Relaxed structures: InAs0.5P0.5/InAs on InP(001)

Each layer is strained to the substrate's lattice, and an alloy is one quasirandom cell.

A superlattice of the two layers (As38In48P10), relaxed in r2SCAN:
96
Lattice="8.3226 0 0 0 8.3226 0 0 0 37.213" pbc="T T T"
In 4.159 0.001 0.712
In 0.001 8.308 0.734
In 0.04 4.176 0.771
In 4.124 4.161 0.75
P 2.09 4.173 2.275
As 6.235 4.172 2.29
As 2.089 8.313 2.294
As 6.233 8.311 2.293
In 2.083 2.133 3.788
In 6.242 2.081 3.842
In 2.12 6.192 3.825
In 6.2 6.24 3.88
As 0.019 2.099 5.383
As 4.144 2.096 5.383
As 0.016 6.225 5.378
P 4.142 6.223 5.368
In 4.159 4.21 6.921
In 0.051 8.321 6.924
In 4.114 8.272 6.871
In 0.001 4.165 6.974
P 2.097 4.177 8.417
P 6.225 4.179 8.415
P 2.1 8.306 8.42
As 6.227 8.308 8.415
In 2.126 2.082 9.863
In 6.195 2.129 9.912
In 2.084 6.239 9.91
In 6.241 6.196 9.959
As 0.016 2.097 11.409
P 4.144 2.099 11.407
P 0.017 6.223 11.402
P 4.146 6.226 11.405
In 4.159 0 12.847
In 4.112 4.164 12.902
In 0.001 8.271 12.898
In 0.051 4.21 12.953
As 6.226 4.181 14.44
As 2.098 8.306 14.444
As 6.224 8.302 14.44
P 2.099 4.183 14.458
In 2.082 2.121 15.94
In 6.242 2.081 15.979
In 2.137 6.206 16.002
In 6.184 6.24 16.04
As 0.012 2.087 17.531
As 4.151 2.086 17.532
As 0.009 6.236 17.527
P 4.15 6.235 17.558
In 0 4.165 19.105
In 4.161 4.194 19.076
In 0.009 8.32 19.092
In 4.151 8.289 19.063
As 6.233 8.317 20.642
As 2.089 4.167 20.663
As 6.233 4.167 20.66
As 2.089 8.316 20.661
In 2.089 2.081 22.226
In 6.233 2.076 22.219
In 2.081 6.242 22.238
In 6.241 6.246 22.232
As 4.163 2.079 23.805
As 8.321 2.079 23.791
As 4.163 6.243 23.808
As 8.321 6.243 23.806
In -0.001 0.003 25.373
In 4.162 0 25.379
In 4.162 4.161 25.377
In 8.321 4.157 25.372
As 2.079 0.001 26.949
As 6.243 0.001 26.949
As 2.079 4.16 26.949
As 6.243 4.16 26.949
In 2.08 2.079 28.522
In 6.242 2.08 28.521
In 2.08 6.242 28.521
In 6.242 6.242 28.52
As 4.162 2.078 30.093
As 8.322 2.079 30.093
As 4.162 6.244 30.096
As 8.322 6.244 30.094
In 4.165 0.002 31.671
In 8.319 0 31.668
In 0 4.161 31.661
In 4.161 4.159 31.664
As 2.079 0.004 33.236
As 2.079 4.157 33.233
As 6.244 4.157 33.233
As 6.244 0.003 33.253
In 2.07 2.081 34.812
In 6.253 2.09 34.823
In 2.081 6.242 34.798
In 6.242 6.232 34.81
As 0.006 2.091 36.405
As 4.156 2.092 36.374
As 0.006 6.231 36.375
As 4.156 6.231 36.375
